Relaxed structures: amorphous Co42Fe23B21Si14

A learned potential made each cell by melting and quenching, and DFT then relaxed it at 0 K.

A cell of the glass, with its volume free (B21Co41Fe23Si14), relaxed in r2SCAN:
99
Lattice="9.9332 0 0 0 9.9332 0 0 0 9.9332" pbc="T T T"
B 7.446 9.505 0.045
Si 1.029 1.124 0.164
Si 7.15 6.569 0.273
Fe 5.33 2.876 0.423
Fe 4.765 6.515 0.368
B 2.761 6.242 0.551
Si 9.565 4.296 0.912
Co 3.506 4.438 1.048
Fe 4.394 0.634 1.125
Co 2.803 8.245 1.124
Co 0.085 9.128 1.058
Co 9.221 6.548 1.244
Co 7.267 1.025 1.373
Co 9.471 1.942 1.596
Co 7.138 4.755 1.598
Si 5.205 8.427 1.562
Co 7.548 8.379 1.644
Fe 1.6 3.249 1.773
B 5.214 5.032 1.776
B 7.704 2.964 2.013
Fe 1.37 5.635 1.965
B 3.631 2.586 2.109
Co 2.051 0.807 2.24
Fe 3.475 6.458 2.605
Co 5.751 2.512 2.696
B 9.232 7.984 2.729
Co 5.836 6.727 2.909
Si 1.444 8.44 2.993
Fe 9.374 4.203 3.192
Fe 6.213 9.888 3.161
Co 9.331 0.001 3.269
Si 7.967 6.059 3.256
Co 4.355 4.379 3.482
Co 3.875 8.747 3.532
Co 8.042 1.984 3.638
Si 4.092 1.079 3.662
Si 0.517 2.058 3.706
Co 0.178 6.503 3.783
Co 2.651 2.682 4.088
Co 6.961 4.128 4.139
Si 2.207 5.103 4.226
Co 7.744 8.106 4.164
B 5.675 8.177 4.536
Co 1.837 0.196 4.704
B 8.826 3.356 5.015
Fe 4.252 6.558 5.01
Co 2.085 7.466 5.021
Si 7.58 0.221 5.064
Co 0.003 8.598 5.116
Co 5.342 2.499 5.226
B 5.358 4.754 5.156
Co 5.144 0.056 5.419
Fe 6.603 6.365 5.352
B 7.416 2.498 5.481
Co 0.787 3.803 5.452
Co 9.458 1.399 5.648
B 0.748 5.971 5.617
B 3.358 9.018 5.638
B 1.538 1.975 5.737
Fe 8.718 5.392 5.891
Co 3.684 4.015 5.952
B 8.375 7.538 6.067
Fe 3.132 1.087 6.647
Co 6.623 8.48 6.558
B 3.291 7.545 6.699
Fe 6.563 4.223 6.763
Fe 2.38 5.703 6.841
Fe 7.024 1.267 7.014
Co 1.69 8.904 7.022
Co 8.97 9.316 7.054
B 5.077 0.98 7.199
Co 8.616 3.078 7.22
Co 4.907 6.387 7.388
Fe 0.162 7.053 7.376
Si 0.378 4.658 7.476
Co 0.805 1.153 7.596
Fe 2.168 3.162 7.581
Fe 4.39 9.004 7.605
Si 7.21 6.533 7.676
Co 4.694 2.825 7.895
B 7.356 9.489 8.217
B 6.596 2.876 8.359
B 0.366 9.28 8.628
B 4.072 1.049 8.709
Si 3.702 4.831 8.693
Co 2.915 7.256 8.693
Fe 8.645 5.232 8.911
Fe 8.787 0.846 9.122
Fe 6.068 0.923 9.142
Co 6.029 4.743 9.142
Co 6.127 8.218 9.099
Fe 2.532 9.71 9.132
Co 0.275 2.99 9.157
Co 8.665 8.065 9.201
Co 1.452 5.17 9.409
B 4.251 8.537 9.621
Co 2.934 2.346 9.81
Fe 7.861 2.969 9.802
Si 0.937 7.401 9.762

A cell of the glass, with its volume free (B21Co43Fe23Si14), relaxed in r2SCAN:
101
Lattice="10.0551 0 0 0 10.0551 0 0 0 10.0551" pbc="T T T"
B 3.982 0.737 0.047
Co 9.987 8.932 0.012
B 0.721 6.909 0.113
Si 0.153 1.245 0.344
Fe 8.059 2.545 0.558
Si 4.107 3.099 0.647
Si 6.619 5.793 0.563
Co 8.782 6.669 0.586
Fe 2.276 9.19 0.601
B 2.339 6.976 0.812
Co 4.272 5.426 0.898
Co 5.852 1.511 0.971
B 6.712 9.534 0.962
Si 0.182 4.993 1.095
Fe 1.908 3.272 1.449
Fe 4.53 9.512 1.542
Co 6.154 7.756 1.584
B 7.763 0.812 1.72
Co 8.006 4.532 1.819
Fe 3.196 1.346 1.882
Co 8.53 8.923 1.986
Co 9.779 2.809 2.113
Co 0.693 7.62 2.065
Co 0.736 0.13 2.289
Co 2.158 5.51 2.385
Co 3.508 7.528 2.421
Co 5.717 4.145 2.472
B 2.604 9.642 2.658
Si 8.025 6.82 2.758
B 4.102 5.433 2.991
Co 6.385 9.992 2.964
Co 7.43 2.282 3.087
Si 5.118 1.928 3.225
B 8.288 0.376 3.334
Co 9.888 5.246 3.343
B 5.207 8.484 3.278
Fe 3.408 3.518 3.451
Co 5.595 6.609 3.714
B 9.726 9.382 3.738
Si 1.162 3.398 3.765
B 1.221 6.58 3.847
Co 9.723 1.384 4.124
Fe 7.415 5.149 4.149
Co 1.895 8.535 4.101
Co 2.127 1.306 4.181
Fe 4.016 10.028 4.266
Si 8.945 3.485 4.387
Co 9.602 7.545 4.359
B 4.021 7.933 4.454
Co 2.984 6.26 4.727
Co 4.902 4.767 4.818
Fe 6.321 0.943 5.107
Si 6.508 3.329 5.162
Co 8.261 9.558 5.168
Co 5.775 8.609 5.293
B 2.368 2.925 5.488
Co 4.32 2.377 5.592
Fe 0.742 9.793 5.717
B 3.262 4.394 5.833
Fe 1.096 4.815 5.759
B 4.716 6.847 5.757
Si 8.987 6.118 5.919
Si 8.474 1.528 6.064
Fe 0.509 2.472 6.085
Si 1.284 7.26 6.109
Co 6.436 6.009 6.223
Co 3.293 8.434 6.293
Co 8.498 4.072 6.616
Si 7.48 7.973 6.58
Co 4.879 0.287 6.833
Fe 2.541 1.11 6.778
Co 6.602 2.427 7.2
Co 4.837 4.167 7.194
Fe 9.613 8.341 7.269
Fe 3.229 6.071 7.414
Fe 7.213 0.074 7.511
Co 5.351 8.015 7.623
B 0.112 3.627 7.677
Co 2.353 3.617 7.677
B 6.804 4.548 7.674
Fe 0.451 5.641 7.961
Co 8.054 6.298 8.03
B 0.959 2.088 8.073
Co 8.898 2.029 8.214
Si 1.03 9.95 8.243
Fe 4.503 2.034 8.409
Co 1.725 7.684 8.532
Fe 3.395 9.516 8.491
Co 5.548 5.941 8.636
B 3.959 4.503 8.96
B 9.554 7.319 8.95
B 6.703 1.678 9.059
Fe 8.415 4.371 9.227
Fe 7.327 8.112 9.309
Co 5.634 9.861 9.279
Co 2.334 1.654 9.495
Fe 6.028 3.704 9.524
Co 0.526 3.387 9.596
Co 2.184 5.332 9.704
Co 8.054 0.342 9.82
Fe 4.143 7.54 9.772

A cell of the glass, with its volume free (B21Co41Fe23Si14), relaxed in r2SCAN:
99
Lattice="9.9608 0 0 0 9.9608 0 0 0 9.9608" pbc="T T T"
Si 5.303 4.622 0.004
Fe 2.986 3.859 0.087
Fe 1.674 6.081 0.231
Fe 0.885 0.344 0.29
Co 0.144 7.913 0.465
Co 2.782 8.49 0.522
Fe 7.106 0.905 0.695
Co 4.837 0.186 0.822
Co 5.346 7.909 0.914
Fe 7.289 3.387 0.998
Fe 3.911 6.143 1.047
Co 7.74 7.801 1.025
Si 0.527 4.178 1.103
B 3.95 1.939 1.293
B 5.732 1.959 1.694
Fe 6.416 5.687 1.683
B 2.79 0.464 1.762
Fe 9.428 2.203 1.781
Si 8.825 9.654 1.837
Co 2.145 2.522 1.958
Co 4.684 3.644 2.002
Si 8.695 5.73 2.002
B 1.047 0.93 2.342
B 2.451 7.134 2.307
Fe 1.227 8.868 2.445
Co 2.311 5.035 2.46
Co 3.74 8.773 2.632
B 6.465 7.407 2.683
Co 6.272 9.283 2.839
Fe 7.416 1.491 3.019
Co 4.569 1.129 3.102
Fe 0.54 6.704 3.225
Co 7.567 4.062 3.344
B 0.715 2.29 3.501
Co 0.027 4.351 3.505
B 5.545 4.707 3.466
Fe 4.386 6.502 3.508
B 3.791 4.286 3.71
B 6.634 6.001 3.662
Fe 9.696 0.481 3.785
Co 2.307 0.829 4.021
B 8.943 2.541 4.023
B 0.219 8.575 4.217
B 3.678 2.433 4.34
B 6.143 0.752 4.43
Fe 5.736 2.866 4.373
Co 2.039 3.462 4.406
Si 7.961 9.244 4.488
Fe 2.348 8.176 4.577
Si 4.713 8.99 4.638
Si 8.513 5.873 4.691
Co 2.237 5.803 4.789
Co 6.593 7.559 4.869
Co 6.16 5.15 5.442
Fe 7.822 1.429 5.497
Co 0.402 2.06 5.548
Co 4.559 1.134 5.673
Co 8.418 3.778 5.66
Co 0.027 7.28 5.712
Fe 3.901 3.965 5.807
Co 0.817 9.594 5.876
Fe 4.166 6.631 5.962
Fe 0.51 4.895 6.119
Si 2.499 1.105 6.336
Si 6.364 0.044 6.592
B 1.733 3.234 6.636
Co 5.976 2.98 6.732
Co 2.113 7.521 6.833
Co 8.117 8.702 6.757
Co 4.448 8.865 6.912
Fe 8.019 5.991 7.039
Si 9.146 0.81 7.25
B 9.879 3.041 7.176
Si 6.126 7.324 7.173
B 8.003 2.833 7.321
Si 2.649 5.286 7.556
Fe 5.125 5.044 7.664
Co 3.368 2.899 7.776
B 9.034 4.38 7.854
Co 1.139 1.602 8.03
Co 0.307 8.779 8.002
Si 4.681 0.948 8.084
Co 0.362 6.349 8.086
Co 2.539 9.447 8.215
Co 7.061 1.43 8.298
Fe 1.019 4.044 8.635
Co 7.124 4.045 8.643
Co 3.829 7.115 8.624
Si 8.392 7.539 8.754
Co 6.308 9.004 8.835
B 1.738 7.696 8.915
B 4.313 9.011 9.192
Co 9.07 2.544 9.259
Co 6.431 6.427 9.253
Fe 8.681 9.827 9.36
Co 2.951 1.323 9.687
Co 5.231 2.447 9.672
Co 8.862 5.362 9.745
B 1.206 2.442 9.942

A cell of the glass, with its volume free (B21Co43Fe23Si14), relaxed in r2SCAN:
101
Lattice="10.0206 0 0 0 10.0206 0 0 0 10.0206" pbc="T T T"
B 6.672 2.585 0.046
Co 3.852 7.563 0.355
Co 2.964 0.066 0.462
Co 3.289 3.561 0.477
Si 8.217 9.022 0.561
Co 5.991 0.453 0.655
Fe 0.34 0.586 0.727
Co 1.27 6.297 0.802
Si 8.785 2.384 0.915
B 5.169 2.861 0.932
Fe 7.579 4.528 0.968
Co 8.371 6.76 1.025
Si 5.904 6.371 1.072
B 9.796 4.923 1.185
Si 1.737 8.456 1.189
Si 2.079 1.993 1.618
Si 3.175 5.523 1.728
Co 8.241 0.536 2.135
Co 4.214 1.569 2.116
Co 6.697 2.454 2.118
Co 1.341 4.147 2.138
Si 4.356 9.173 2.102
Co 5.241 4.425 2.175
Co 6.621 8.432 2.156
Co 9.741 8.532 2.248
Co 8.874 3.8 2.737
Fe 0.195 1.959 2.916
Co 4.536 6.915 2.883
Fe 9.712 6.02 3.038
Fe 7.104 5.822 3.088
Co 1.767 7.162 3.12
B 8.222 7.558 3.1
Co 1.821 10.008 3.053
Si 6.2 0.487 3.193
B 9.767 0.095 3.409
B 6.799 3.811 3.561
B 0.718 3.967 3.974
Fe 4.91 2.699 4.068
Co 2.471 5.145 4.109
Co 7.807 1.972 4.236
Fe 2.361 2.291 4.242
Si 6.253 7.704 4.24
Si 3.293 8.36 4.209
Co 4.189 0.427 4.315
Si 4.961 5.077 4.325
Co 8.067 9.351 4.275
B 9.531 2.875 4.674
Fe 0.4 8.445 4.667
Co 8.278 4.485 4.85
Fe 8.532 6.971 5.06
Fe 0.183 0.995 5.298
Si 0.551 5.819 5.297
Co 4.405 6.904 5.488
Fe 6.203 0.924 5.639
Fe 2.403 9.928 5.745
Fe 6.185 3.56 5.944
Fe 6.597 5.908 5.876
Co 0.842 3.489 5.988
Fe 3.391 4.267 6.036
Co 2.066 7.444 5.972
Co 6.545 8.545 6.247
B 8.724 8.653 6.159
Co 4.041 1.856 6.346
B 4.527 9.728 6.35
B 1.965 1.864 6.405
Co 8.524 2.712 6.517
Co 8.237 0.433 6.884
Co 8.837 5.071 6.995
B 7.871 6.999 7.017
B 3.262 6.352 7.086
Co 0.542 9.336 7.148
Fe 9.918 7.16 7.246
Co 1.485 5.347 7.409
Co 5.002 5.588 7.477
Co 4.451 8.062 7.747
Si 6.596 2.19 7.811
B 6.273 7.267 7.763
Si 4.489 3.513 7.907
Co 5.787 0.082 7.992
Fe 3.029 0.351 7.952
Fe 0.285 1.664 7.997
Co 2.309 3.012 8.031
B 0.118 3.773 7.969
Fe 8.03 8.576 8.272
Fe 2.275 8.061 8.479
Fe 7.36 5.911 8.833
B 9.548 9.908 8.838
Co 8.227 3.389 8.91
B 1.075 6.486 8.928
Fe 3.121 5.514 9.144
B 5.209 6.498 9.149
B 1.291 9.931 9.069
Fe 7.872 0.912 9.335
Co 4.505 1.802 9.346
Co 9.59 5.364 9.305
B 4.504 9.421 9.439
B 2.02 1.604 9.501
Co 5.621 4.351 9.622
Co 0.082 8.112 9.575
Co 6.17 8.207 9.669
Co 0.749 3.257 9.919
